Relaxed structures from a DFT study of Bi on W's site in free-standing monolayer 2H-WSe2

They can include metastable forms and reference structures, such as a clean host or a free molecule. Learned potentials proposed many of the starting structures, and made any amorphous part.

A slab (BiSe72W35, charge -2, net moment 1 μB), relaxed in rev-vdW-DF2:
108
Lattice="19.8263 0 0 -9.9132 17.1701 0 0 0 19" pbc="T T F"
Se 0 2.179 7.745
Se -8.015 16.075 7.735
Se 8.019 16.078 7.738
Se 3.292 1.899 7.846
Se 6.613 1.906 7.819
Se 9.913 1.907 7.815
Se 13.214 1.906 7.816
Se 16.537 1.899 7.844
Se 4.958 4.772 7.819
Se 8.261 4.769 7.816
Se 11.565 4.769 7.815
Se 14.869 4.773 7.816
Se -1.67 4.863 7.795
Se 1.671 4.861 7.798
Se 6.61 7.63 7.816
Se 9.914 7.63 7.816
Se 13.217 7.631 7.815
Se -3.307 7.656 7.806
Se 0.001 7.669 7.809
Se 3.308 7.655 7.807
Se -4.936 10.478 7.808
Se -1.644 10.496 7.807
Se 1.645 10.496 7.807
Se 4.938 10.477 7.807
Se 8.259 10.49 7.819
Se 11.569 10.49 7.819
Se -6.536 13.292 7.8
Se -3.27 13.334 7.811
Se 0 13.345 7.807
Se 3.272 13.334 7.809
Se 6.538 13.292 7.798
Se 9.914 13.369 7.846
Se -4.866 16.183 7.8
Se -1.63 16.205 7.808
Se 1.629 16.205 7.807
Se 4.865 16.183 7.795
W 4.959 2.861 9.498
W 8.265 2.861 9.496
W 11.563 2.861 9.494
W 14.869 2.862 9.494
W -1.681 3.004 9.496
W 1.682 3.001 9.498
W 6.611 5.724 9.496
W 9.914 5.723 9.495
W 13.216 5.725 9.494
W -3.314 5.771 9.494
W 0 5.779 9.495
W 3.314 5.77 9.496
W -4.952 8.586 9.495
W -1.654 8.605 9.495
W 1.656 8.605 9.495
W 4.953 8.586 9.495
W 8.261 8.581 9.496
W 11.567 8.581 9.496
W -6.572 11.414 9.498
W -3.286 11.433 9.496
W 0.001 11.445 9.495
W 3.288 11.432 9.495
W 6.572 11.414 9.496
W 9.914 11.444 9.498
W -8.156 14.21 9.5
W 8.157 14.212 9.498
W -4.905 14.278 9.498
W -1.632 14.299 9.496
W 1.633 14.299 9.495
W 4.906 14.279 9.495
W -6.471 17.125 9.499
W 6.47 17.123 9.496
Bi 9.922 17.15 9.5
W -3.258 17.154 9.497
W 0 17.164 9.495
W 3.258 17.154 9.494
Se 16.535 1.9 11.146
Se 3.292 1.901 11.15
Se 6.614 1.907 11.175
Se 9.915 1.907 11.175
Se 13.214 1.907 11.172
Se -0.002 2.181 11.25
Se 4.958 4.773 11.174
Se 8.262 4.769 11.175
Se 11.566 4.769 11.174
Se 14.868 4.772 11.172
Se -1.671 4.864 11.195
Se 1.67 4.863 11.195
Se 6.61 7.63 11.175
Se 9.914 7.629 11.175
Se 13.218 7.629 11.175
Se -3.307 7.655 11.183
Se 0.001 7.669 11.18
Se 3.308 7.656 11.184
Se -4.935 10.476 11.184
Se -1.643 10.496 11.184
Se 1.645 10.496 11.183
Se 4.937 10.477 11.184
Se 8.258 10.489 11.174
Se 11.569 10.488 11.175
Se -6.535 13.291 11.197
Se -3.269 13.333 11.183
Se 0.001 13.344 11.183
Se 3.271 13.334 11.181
Se 6.536 13.292 11.194
Se 9.913 13.368 11.151
Se -4.864 16.183 11.197
Se -1.627 16.205 11.184
Se 1.63 16.205 11.183
Se 4.864 16.184 11.195
Se -8.014 16.075 11.265
Se 8.017 16.078 11.257
